Relaxed point defects in TeBe4O7 (P63mc)

Each is one defect in a periodic cell, named by the atoms that it adds and removes. Nearby atoms may have rearranged, and its site needn't be the most stable one. Unless it was free, the lattice is the bulk crystal's, which may come from another functional.

Te in place of one O atom (Be32O55Te9, charge +5, atomic moments summing to 0.8 μB), loosely relaxed in r2SCAN:
96
Lattice="-5.3658 0 8.7441 -5.3658 0 -8.7441 -5.3658 -9.2939 0" pbc="T T T"
Be -5.226 -0.007 -8.26
Be -7.986 -4.663 -8.223
Be -9.338 -5.403 -5.978
Be -10.682 -7.742 -5.937
Be -8.025 -3.088 -5.95
Be -6.642 -0.787 -5.9
O -10.711 -9.28 -5.475
O -9.4 -6.941 -5.467
O -8.019 -4.624 -5.48
O -6.702 -2.284 -5.499
Te -8.033 -7.72 -4.375
Te -5.34 -3.076 -4.373
Be -10.702 -9.29 -3.852
Be -8.019 -4.624 -3.862
O -12.052 -8.502 -3.292
O -9.384 -8.516 -3.266
O -8.031 -6.162 -3.256
O -9.357 -3.852 -3.305
O -6.713 -3.844 -3.288
O -5.368 -1.504 -3.284
Be -12.079 -8.507 -1.65
Be -9.477 -8.468 -1.712
Be -6.615 -8.493 -1.718
Be -8.071 -6.144 -1.666
Be -4.007 -3.872 -1.681
Be -9.377 -3.829 -1.716
Be -6.726 -3.822 -1.668
Be -5.423 -1.508 -1.682
O -5.364 -4.594 -1.176
O -10.736 -9.268 -1.131
O -13.403 -9.248 -1.105
O -12.083 -6.967 -1.096
O -10.695 -4.622 -1.11
O -8.057 -4.616 -1.113
O -9.391 -2.325 -1.081
O -6.688 -2.307 -1.107
O -4.075 -2.318 -1.131
O -9.334 -7.003 -1.022
O -6.847 -7.039 -0.951
O -8.027 -9.17 -0.936
Te -2.689 -1.72 -0.07
Te -10.761 -6.165 -0.003
Te -5.259 -6.098 -0.024
Te -8.023 -1.513 -0.013
Be -8.441 -4.371 0.393
Be -10.817 -9.251 0.481
Te -7.905 -8.135 0.907
O -5.561 -7.811 1.14
O -10.626 -7.745 1.104
O -12.046 -5.389 1.125
O -9.31 -5.438 1.097
O -3.904 -5.431 1.131
O -8.018 -3.094 1.108
O -2.662 -3.131 1.128
O -9.378 -0.747 1.112
O -6.659 -0.749 1.101
O -3.906 -0.591 1.063
O -1.411 -0.608 1.065
Be -10.743 -7.724 2.782
Be -12.042 -5.393 2.782
Be -9.361 -5.374 2.775
Be -8.016 -3.071 2.765
Be -9.354 -0.762 2.771
Be -4.042 -0.767 2.795
Be -6.695 -0.743 2.75
O -8.013 -9.178 3.12
O -9.36 -6.949 3.241
O -6.696 -6.924 3.248
Be -6.657 -5.377 3.23
O -5.338 -4.621 3.231
O -3.982 -2.266 3.247
O -13.391 -9.278 3.275
O -10.707 -9.269 3.254
O -12.037 -6.938 3.28
O -10.696 -4.638 3.27
O -8.013 -4.623 3.286
O -9.352 -2.297 3.271
O -6.698 -2.28 3.271
Te -8.058 -7.685 4.431
Te -5.345 -3.044 4.373
Be -10.73 -9.283 4.88
Be -8.069 -4.564 4.929
O -12.036 -8.505 5.478
O -9.396 -8.519 5.466
O -8.036 -6.127 5.489
O -6.686 -3.875 5.455
O -9.357 -3.835 5.478
O -5.334 -1.496 5.474
Be -9.364 -8.529 7.098
Be -8.023 -6.157 7.114
Be -6.672 -3.904 7.065
Be -5.294 -1.519 7.082
O -10.708 -9.273 7.626
O -9.374 -6.972 7.641
O -8.028 -4.619 7.635
O -6.651 -2.323 7.614

Te in place of one O atom (Be32O55Te9, charge -1, atomic moments summing to 0.8 μB), loosely relaxed in r2SCAN:
96
Lattice="-5.3658 0 8.7441 -5.3658 0 -8.7441 -5.3658 -9.2939 0" pbc="T T T"
Be -8.042 -4.446 -8.265
Be -5.324 -0.122 -8.222
O -7.764 -2.993 -7.624
O -10.519 -8.042 -7.461
Be -9.396 -5.043 -6.251
Be -11.048 -8.024 -6.055
Be -7.989 -3.081 -5.999
Be -6.698 -0.839 -5.959
O -8.036 -4.622 -5.486
O -6.703 -2.323 -5.428
O -5.363 -0.087 -5.368
Te -8.142 -7.789 -4.29
Te -5.363 -3.131 -4.335
Be -8.078 -4.668 -3.853
Be -5.375 -0.064 -3.744
O -9.38 -3.865 -3.254
O -6.781 -3.851 -3.294
O -12.088 -8.564 -3.23
O -8.082 -6.104 -3.205
O -5.363 -1.59 -3.207
O -9.477 -8.636 -3.102
Be -6.775 -3.833 -1.678
Be -12.085 -8.531 -1.589
Be -6.691 -8.452 -1.609
Be -8.074 -6.158 -1.627
Be -9.402 -3.86 -1.618
Be -4.01 -3.837 -1.643
Be -5.355 -1.558 -1.574
Be -9.425 -8.52 -1.543
O -5.418 -4.521 -1.271
O -12.057 -6.969 -1.122
O -9.392 -6.959 -1.069
O -6.805 -6.952 -1.138
O -10.747 -4.599 -1.087
O -8.081 -4.609 -1.085
O -9.409 -2.319 -1.128
O -6.701 -2.33 -1.096
O -4.01 -2.313 -1.06
O -8.057 -0.004 -1.076
O -5.393 -0.02 -1.051
O -8.04 -9.22 -1.039
Te -5.405 -6.007 -0.07
Te -10.745 -6.178 -0.003
Te -8.05 -1.579 0.005
Te -2.644 -1.496 0.008
Be -8.103 -4.632 0.545
Be -5.375 -0.022 0.554
O -4.106 -4.629 1.043
O -10.719 -7.768 1.087
O -12.145 -5.401 1.087
O -9.441 -5.386 1.134
O -8.08 -3.123 1.112
O -9.426 -0.916 1.13
O -6.68 -0.815 1.113
O -4.031 -0.771 1.122
O -1.314 -0.7 1.143
O -6.853 -5.345 1.157
Te -13.926 -7.384 1.528
Be -10.727 -7.758 2.722
Be -6.719 -5.438 2.721
Be -8.045 -3.154 2.739
Be -4.031 -0.794 2.744
Be -12.057 -5.415 2.764
Be -9.39 -5.443 2.766
Be -9.361 -0.883 2.806
Be -6.707 -0.848 2.75
O -12.003 -6.947 3.16
O -6.669 -2.417 3.21
O -3.993 -2.35 3.246
O -5.367 -0.026 3.24
O -9.377 -6.995 3.26
O -6.677 -7.027 3.26
O -10.732 -4.694 3.313
O -8.052 -4.679 3.28
O -9.387 -2.406 3.288
O -8.026 -0.272 3.349
O -2.671 -0.049 3.281
O -5.339 -4.778 3.353
Te -8.063 -7.78 4.401
Te -5.353 -3.126 4.369
Be -8.028 -4.65 4.885
Be -5.414 -0.008 4.863
O -9.426 -8.591 5.442
O -7.959 -6.175 5.42
O -5.38 -1.535 5.442
O -12.061 -8.528 5.497
O -9.342 -3.889 5.479
O -6.721 -3.869 5.475
Be -9.385 -8.5 7.085
Be -8.023 -6.19 7.059
Be -6.711 -3.837 7.101
Be -5.359 -1.514 7.079
O -9.262 -7.007 7.445
O -10.722 -9.283 7.641
O -8.032 -4.611 7.596
O -6.686 -2.278 7.601

Te in place of one Be atom (Be31O56Te9, charge +4), loosely relaxed in r2SCAN:
96
Lattice="-5.3658 0 8.7441 -5.3658 0 -8.7441 -5.3658 -9.2939 0" pbc="T T T"
Be -8.03 -4.659 -8.253
Te -10.731 -9.287 -7.893
Be -9.39 -5.389 -6.013
Be -8.09 -3.126 -6.021
Be -10.733 -7.609 -5.696
Be -6.833 -0.84 -5.668
O -5.366 -0.002 -5.676
O -8.059 -4.653 -5.516
O -6.737 -2.355 -5.478
O -9.383 -6.934 -5.424
Te -5.367 -3.17 -4.409
Te -7.995 -7.705 -4.347
Be -8.07 -4.648 -3.887
Be -10.734 -9.269 -3.688
O -5.368 -1.524 -3.374
O -12.075 -8.524 -3.281
O -9.391 -8.526 -3.284
O -8.02 -6.169 -3.25
O -9.373 -3.87 -3.275
O -6.734 -3.901 -3.333
Be -6.74 -3.901 -1.753
Be -3.995 -3.899 -1.752
Be -5.367 -1.529 -1.763
Be -6.794 -8.468 -1.667
Be -9.397 -3.912 -1.652
Be -12.06 -8.492 -1.628
Be -9.408 -8.493 -1.63
Be -8.08 -6.178 -1.63
O -6.644 -2.362 -1.256
O -4.089 -2.36 -1.254
O -5.367 -4.578 -1.233
O -5.368 -0.014 -1.164
O -13.421 -9.287 -1.056
O -8.047 -9.287 -1.06
O -12.091 -6.98 -1.113
O -9.375 -6.981 -1.113
O -10.733 -4.632 -1.116
O -8.041 -4.641 -1.139
O -6.717 -6.988 -1.036
O -9.407 -2.322 -1.045
Te -5.367 -6.019 -0.088
Te -7.885 -1.649 -0.103
Te -2.847 -1.645 -0.103
Te -10.733 -6.194 -0.005
Be -10.733 -9.268 0.489
Be -8.071 -4.663 0.491
O -10.734 -7.772 1.085
O -12.099 -5.416 1.081
O -9.364 -5.423 1.081
O -6.714 -5.39 1.073
O -4.022 -5.382 1.073
O -7.995 -3.127 1.062
O -2.734 -3.123 1.062
O -6.66 -0.805 1.066
O -4.068 -0.795 1.066
O -9.197 -0.858 1.246
O -1.541 -0.843 1.245
O -5.366 -7.548 1.257
Be -10.733 -7.757 2.719
Be -12.086 -5.426 2.708
Be -9.379 -5.427 2.708
Be -6.711 -5.391 2.733
Be -8.009 -3.128 2.723
Be -6.671 -0.793 2.739
Be -4.062 -0.791 2.74
Be -9.266 -0.842 3.078
O -10.732 -4.677 3.209
O -8.041 -4.654 3.229
O -12.05 -6.964 3.263
O -9.415 -6.965 3.263
O -6.718 -6.936 3.322
O -5.368 -4.666 3.255
O -9.361 -2.356 3.268
O -6.719 -2.316 3.262
O -4.016 -2.316 3.26
O -8.005 -0.01 3.329
O -5.367 -0.004 3.255
O -2.73 -0.011 3.334
Te -8.105 -7.705 4.399
Te -5.367 -3.109 4.36
Be -8.03 -4.647 4.858
Be -5.367 -0.014 4.884
O -9.364 -3.898 5.413
O -12.041 -8.527 5.513
O -9.429 -8.521 5.514
O -8.081 -6.168 5.495
O -6.728 -3.866 5.47
O -5.366 -1.53 5.486
Be -9.308 -8.468 7.078
Be -8.021 -6.177 7.115
Be -6.703 -3.91 7.093
Be -5.366 -1.658 7.051
O -8.059 -4.64 7.606
O -9.382 -6.989 7.71
O -6.691 -2.32 7.701
O -5.367 -0.003 7.706

Te in place of one Be atom (Be31O56Te9, charge +2), loosely relaxed in r2SCAN:
96
Lattice="-5.3658 0 8.7441 -5.3658 0 -8.7441 -5.3658 -9.2939 0" pbc="T T T"
Be -7.998 -4.615 -8.251
Be -10.768 -9.283 -8.19
Be -9.338 -5.478 -6.09
Be -8.054 -3.123 -6.021
Be -6.697 -0.79 -5.989
Be -10.558 -7.852 -5.917
O -9.295 -7.006 -5.554
O -8.078 -4.669 -5.519
O -6.749 -2.313 -5.469
O -5.339 -0.051 -5.462
O -11.751 -7.142 -4.949
Te -8.011 -7.767 -4.352
Te -5.396 -3.073 -4.363
Be -8.067 -4.662 -3.888
Be -5.351 -0.034 -3.805
O -9.418 -8.498 -3.263
O -8.038 -6.178 -3.287
O -9.432 -3.929 -3.331
O -6.78 -3.837 -3.299
O -5.341 -1.546 -3.235
O -12.112 -8.709 -3.142
Be -8.056 -6.161 -1.664
Be -9.416 -3.84 -1.692
Be -6.722 -3.835 -1.688
Be -3.972 -3.823 -1.68
Be -9.388 -8.515 -1.617
Be -6.712 -8.516 -1.6
Be -5.359 -1.547 -1.59
Be -12.048 -8.546 -1.55
O -5.305 -4.646 -1.336
O -8.088 -4.598 -1.202
O -8.047 -9.261 -1.08
O -12.047 -6.983 -1.102
O -9.341 -6.964 -1.085
O -6.716 -6.946 -1.091
O -10.716 -4.612 -1.083
O -9.399 -2.296 -1.131
O -6.692 -2.332 -1.064
O -4.03 -2.329 -1.079
O -5.342 -0.004 -1.073
O -13.419 -9.238 -1.04
Te -5.269 -6.118 -0.177
Te -10.707 -6.197 -0.001
Te -8.061 -1.508 0.008
Te -2.678 -1.536 0.013
Be -8.161 -4.466 0.368
Be -10.707 -9.292 0.547
O -6.542 -4.918 0.753
O -3.97 -5.398 1.025
O -10.673 -7.745 1.127
O -12.062 -5.416 1.101
O -9.316 -5.387 1.126
O -8.165 -3.064 1.11
O -2.653 -3.11 1.1
O -6.689 -0.757 1.116
O -4.028 -0.769 1.129
O -9.416 -0.692 1.119
O -1.333 -0.733 1.129
O -5.511 -7.575 1.173
Te -6.975 -5.867 2.42
Be -12.104 -5.448 2.737
Be -8.112 -3.024 2.735
Be -6.699 -0.763 2.733
Be -4.038 -0.795 2.746
Be -10.701 -7.767 2.756
Be -9.538 -5.394 2.787
Be -9.382 -0.786 2.753
O -5.442 -4.793 3.165
O -4.053 -2.367 3.244
O -6.74 -2.344 3.236
O -12.01 -6.978 3.293
O -9.313 -6.975 3.315
O -10.795 -4.66 3.296
O -8.17 -4.576 3.315
O -9.413 -2.309 3.264
O -8.03 -0.049 3.31
O -5.359 -0.013 3.276
O -2.685 -0.028 3.3
Te -5.409 -3.098 4.362
Te -8.066 -7.881 4.54
Be -5.415 -0.044 4.903
Be -8.086 -4.653 4.976
O -9.358 -3.831 5.445
O -9.468 -8.603 5.547
O -12.049 -8.534 5.512
O -8.073 -6.217 5.502
O -6.726 -3.921 5.464
O -5.412 -1.559 5.475
Be -7.978 -6.19 7.12
Be -6.689 -3.863 7.129
Be -5.381 -1.534 7.133
Be -9.406 -8.564 7.168
O -9.3 -7.02 7.637
O -8.02 -4.641 7.605
O -10.749 -9.277 7.683
O -6.689 -2.323 7.65

Te in place of one Be atom (Be31O56Te9, charge +3, atomic moments summing to 0.9 μB), loosely relaxed in r2SCAN:
96
Lattice="-5.3658 0 8.7441 -5.3658 0 -8.7441 -5.3658 -9.2939 0" pbc="T T T"
Be -8.053 -4.67 -8.244
Te -5.365 -0.347 -8.053
Be -9.395 -5.428 -6.005
Be -8.088 -3.128 -6.025
Be -10.733 -7.721 -5.869
Be -6.835 -0.813 -5.706
O -9.397 -6.98 -5.478
O -8.068 -4.656 -5.507
O -6.73 -2.352 -5.513
O -5.367 -0.039 -5.534
Te -8.024 -7.706 -4.354
Te -5.367 -3.143 -4.414
Be -8.069 -4.635 -3.875
Be -10.733 -9.265 -3.805
O -5.368 -1.525 -3.355
O -12.059 -8.504 -3.275
O -9.406 -8.507 -3.275
O -8.057 -6.154 -3.261
O -6.727 -3.895 -3.318
O -9.368 -3.84 -3.253
Be -5.367 -1.521 -1.754
Be -6.788 -8.472 -1.681
Be -6.717 -3.916 -1.717
Be -4.019 -3.914 -1.716
Be -12.05 -8.488 -1.644
Be -9.418 -8.489 -1.644
Be -8.083 -6.172 -1.634
Be -9.395 -3.882 -1.624
O -5.367 -4.629 -1.177
O -6.64 -2.365 -1.225
O -4.094 -2.363 -1.224
O -12.085 -6.968 -1.107
O -9.381 -6.969 -1.106
O -6.738 -6.987 -1.07
O -10.734 -4.605 -1.098
O -8.045 -4.633 -1.128
O -8.03 0 -1.092
O -5.368 -0.005 -1.15
O -2.705 0.001 -1.091
O -9.422 -2.274 -0.995
Te -5.368 -6.133 -0.062
Te -7.862 -1.61 -0.062
Te -2.869 -1.609 -0.062
Te -10.734 -6.181 0.003
Be -10.732 -9.244 0.493
Be -8.049 -4.671 0.5
O -10.733 -7.753 1.094
O -5.366 -7.809 1.145
O -6.709 -5.45 1.087
O -12.104 -5.408 1.089
O -9.364 -5.406 1.089
O -4.029 -5.445 1.087
O -7.985 -3.126 1.066
O -2.746 -3.125 1.066
O -6.599 -0.81 1.087
O -4.128 -0.803 1.088
O -8.952 -0.606 1.301
O -1.776 -0.61 1.302
Be -10.733 -7.744 2.732
Be -12.089 -5.425 2.72
Be -9.377 -5.424 2.72
Be -6.706 -5.429 2.739
Be -8.012 -3.128 2.719
Be -6.662 -0.789 2.765
Be -4.07 -0.788 2.766
Be -9.264 -0.813 3.037
O -10.733 -4.676 3.228
O -8.033 -4.656 3.237
O -9.371 -2.352 3.229
O -10.732 -9.283 3.265
O -12.061 -6.959 3.264
O -9.403 -6.959 3.261
O -6.703 -6.98 3.266
O -5.368 -4.689 3.281
O -6.713 -2.328 3.256
O -4.022 -2.329 3.254
O -7.977 -0.047 3.411
O -2.756 -0.047 3.414
Te -8.076 -7.705 4.39
Te -5.367 -3.111 4.359
Be -10.733 -9.267 4.884
Be -8.031 -4.633 4.87
O -9.37 -3.888 5.427
O -12.045 -8.491 5.498
O -9.425 -8.482 5.498
O -8.044 -6.152 5.483
O -6.732 -3.836 5.491
O -5.365 -1.518 5.454
Be -5.367 -1.595 7.002
Be -9.314 -8.471 7.062
Be -8.018 -6.171 7.11
Be -6.706 -3.882 7.12
O -10.733 -9.263 7.536
O -8.056 -4.633 7.617
O -9.362 -6.987 7.677
O -6.678 -2.275 7.748

Te in place of one Be atom (Be31O56Te9, charge +1, atomic moments summing to 0.9 μB), loosely relaxed in r2SCAN:
96
Lattice="-5.3658 0 8.7441 -5.3658 0 -8.7441 -5.3658 -9.2939 0" pbc="T T T"
Be -10.766 -9.278 -8.183
Be -8.001 -4.614 -8.249
Be -9.366 -5.508 -6.115
Be -8.069 -3.098 -6.01
Be -6.697 -0.793 -5.982
Be -10.556 -7.866 -5.911
O -9.288 -7.032 -5.56
O -8.106 -4.664 -5.519
O -6.729 -2.315 -5.471
O -5.335 -0.063 -5.454
O -11.776 -7.184 -4.948
Te -8.012 -7.762 -4.35
Te -5.386 -3.082 -4.365
Be -8.087 -4.643 -3.878
Be -5.355 -0.039 -3.797
O -9.425 -8.493 -3.257
O -8.047 -6.176 -3.285
O -9.36 -3.895 -3.26
O -6.761 -3.846 -3.301
O -5.33 -1.551 -3.233
O -12.122 -8.728 -3.133
Be -8.061 -6.156 -1.665
Be -9.404 -3.838 -1.682
Be -6.722 -3.835 -1.691
Be -3.965 -3.827 -1.689
Be -9.389 -8.511 -1.616
Be -6.712 -8.517 -1.603
Be -5.358 -1.547 -1.591
Be -12.053 -8.548 -1.549
O -5.3 -4.643 -1.338
O -8.081 -4.602 -1.194
O -8.046 -9.262 -1.084
O -12.048 -6.982 -1.097
O -9.344 -6.962 -1.081
O -6.714 -6.95 -1.106
O -10.717 -4.608 -1.07
O -9.405 -2.29 -1.109
O -6.693 -2.328 -1.067
O -4.029 -2.33 -1.083
O -5.343 -0.001 -1.075
O -13.424 -9.238 -1.033
Te -5.272 -6.119 -0.18
Te -10.709 -6.185 0.006
Te -8.061 -1.51 0.012
Te -2.681 -1.538 0.014
Be -8.157 -4.472 0.368
Be -10.71 -9.279 0.543
O -6.564 -4.945 0.713
O -3.951 -5.424 0.998
O -10.677 -7.735 1.131
O -12.067 -5.409 1.108
O -9.33 -5.376 1.125
O -8.158 -3.068 1.103
O -2.662 -3.109 1.1
O -9.414 -0.697 1.128
O -6.693 -0.732 1.103
O -4.028 -0.744 1.111
O -1.335 -0.735 1.134
O -5.485 -7.599 1.159
Te -6.97 -5.939 2.369
Be -12.117 -5.434 2.745
Be -8.086 -3.026 2.739
Be -6.707 -0.758 2.73
Be -4.026 -0.772 2.738
Be -10.704 -7.754 2.768
Be -9.521 -5.393 2.797
Be -9.376 -0.796 2.763
O -5.476 -4.982 3.035
O -6.799 -2.27 3.221
O -10.727 -9.291 3.273
O -12.016 -6.965 3.296
O -9.342 -6.967 3.344
O -10.792 -4.662 3.29
O -8.142 -4.596 3.301
O -9.414 -2.321 3.257
O -3.96 -2.266 3.254
O -8.036 -0.036 3.312
O -2.676 -0.001 3.283
Te -5.394 -3.069 4.373
Te -8.072 -7.882 4.545
Be -5.418 -0.042 4.901
Be -8.053 -4.646 4.969
O -9.356 -3.845 5.437
O -9.469 -8.608 5.549
O -12.051 -8.527 5.513
O -8.067 -6.221 5.508
O -6.765 -3.918 5.526
O -5.419 -1.526 5.503
Be -7.979 -6.187 7.119
Be -6.7 -3.866 7.124
Be -5.385 -1.53 7.137
Be -9.408 -8.57 7.166
O -9.307 -7.024 7.619
O -8.028 -4.646 7.621
O -10.751 -9.272 7.69
O -6.687 -2.322 7.671
